Relaxed point defects in AsNa3Se3 (P213)

Each is one defect in a periodic cell, named by the atoms that it adds and removes. Nearby atoms may have rearranged, and its site needn't be the most stable one. Unless it was free, the lattice is the bulk crystal's, which may come from another functional.

One Na vacancy (As16Na47Se48, charge -1), relaxed in r2SCAN+rVV10:
111
Lattice="8.8138 -8.8138 -8.8138 8.8138 8.8138 -8.8138 8.8138 -8.8138 8.8138" pbc="T T T"
Na 14.687 1.477 -14.685
Na 18.271 -0.645 -13.857
Na 17.077 -3.836 -13.772
Se 15.415 -1.214 -13.415
Se 19.858 -3.195 -13.009
Na 12.658 -0.562 -12.654
Na 13.882 -3.743 -12.595
Se 13.393 2.214 -11.995
Se 16.437 -4.572 -10.994
As 19.585 -2.459 -10.735
Na 16.162 -1.468 -10.295
Se 13.036 -2.203 -10.03
Na 13.784 -4.977 -9.373
Na 12.581 0.639 -9.444
Se 15.422 -7.579 -8.993
Se 15.42 1.227 -8.993
Se 24.185 -7.471 -8.895
Se 11.002 -5.63 -8.645
Se 19.825 -5.62 -8.629
Se 11.017 3.174 -8.635
Na 9.281 -8.348 -8.349
Na 18.193 -8.239 -8.245
Na 8.169 -5.046 -8.169
Na 9.381 0.57 -8.242
Na 16.983 -5.04 -8.147
Se 8.638 -2.202 -7.581
Se 17.454 -2.198 -7.609
Se 8.731 6.558 -7.472
Na 11.748 -2.953 -7.324
Na 20.538 -2.924 -7.317
Na 11.75 5.875 -7.348
As 15.153 -1.936 -6.91
Se 11.996 -8.641 -6.628
Se 20.799 -8.63 -6.606
Se 14.435 -4.227 -6.609
Se 12.005 0.178 -6.596
As 11.265 -6.364 -6.369
As 20.088 -6.341 -6.346
As 11.282 2.463 -6.347
Na 14.677 -7.317 -5.874
Na 14.699 1.468 -5.838
Se 8.99 -6.625 -5.628
Se 17.806 -6.597 -5.618
Se 9.001 2.197 -5.619
Na 17.059 -12.649 -4.97
Na 18.269 -9.441 -5.044
Na 8.251 -3.842 -4.978
Na 9.478 -0.641 -5.036
Na 18.259 -0.637 -5.022
Na 17.043 -3.811 -4.945
Se 15.425 -10.024 -4.59
Se 6.634 -1.193 -4.573
Se 15.434 -1.241 -4.638
Se 19.841 -11.992 -4.234
Se 11.014 -3.186 -4.232
Se 19.818 -3.17 -4.219
Na 12.65 -9.373 -3.845
Na 12.684 -0.58 -3.809
Na 3.858 -0.549 -3.84
Na 13.878 -12.595 -3.738
Na 5.03 -3.743 -3.74
Na 13.884 -3.733 -3.733
Se 13.396 -6.611 -3.188
Se 4.621 2.231 -3.198
Se 13.41 2.19 -3.167
Na 10.311 -5.871 -2.951
Na 19.102 -14.681 -2.944
Na 19.09 -5.834 -2.926
Na 10.319 2.918 -2.924
As 6.867 -6.866 -2.465
As 15.689 -6.906 -2.473
As 6.897 1.962 -2.463
As 15.683 1.905 -2.382
Se 16.416 -13.414 -2.211
Se 10.049 -8.988 -2.201
Se 18.857 -8.987 -2.204
Se 7.603 -4.588 -2.202
Se 16.386 -4.634 -2.195
Se 10.022 -0.168 -2.198
As 19.532 -2.375 -1.952
As 19.571 -11.275 -1.948
As 10.722 -2.467 -1.942
Na 16.162 -10.296 -1.469
Na 7.334 -1.465 -1.469
Se 13.052 -10.998 -1.196
Se 4.213 -2.213 -1.217
Se 12.991 -2.194 -1.239
Na 12.586 -8.153 -0.643
Na 4.971 -4.973 -0.562
Na 13.819 -4.945 -0.582
Na 3.773 0.638 -0.65
Na 12.601 0.63 -0.635
Na 13.792 -13.778 -0.543
Se 15.424 -7.608 -0.174
Se 11.03 -5.62 0.175
Na 9.385 -8.243 0.568
Na 8.182 -5.046 0.642
Na 16.99 -5.026 0.631
Se 8.635 -2.203 1.224
Na 11.78 -2.925 1.461
As 6.348 -1.944 1.945
As 15.243 -1.941 1.901
As 15.167 -10.728 1.958
Se 14.427 -13.001 2.236
Se 12.005 -8.626 2.199
Se 5.626 -4.229 2.215
Se 14.455 -4.212 2.192
As 11.283 -6.343 2.459
Na 14.705 -7.308 2.915
Se 8.996 -6.607 3.174
Se 10.16 -8.889 6.558
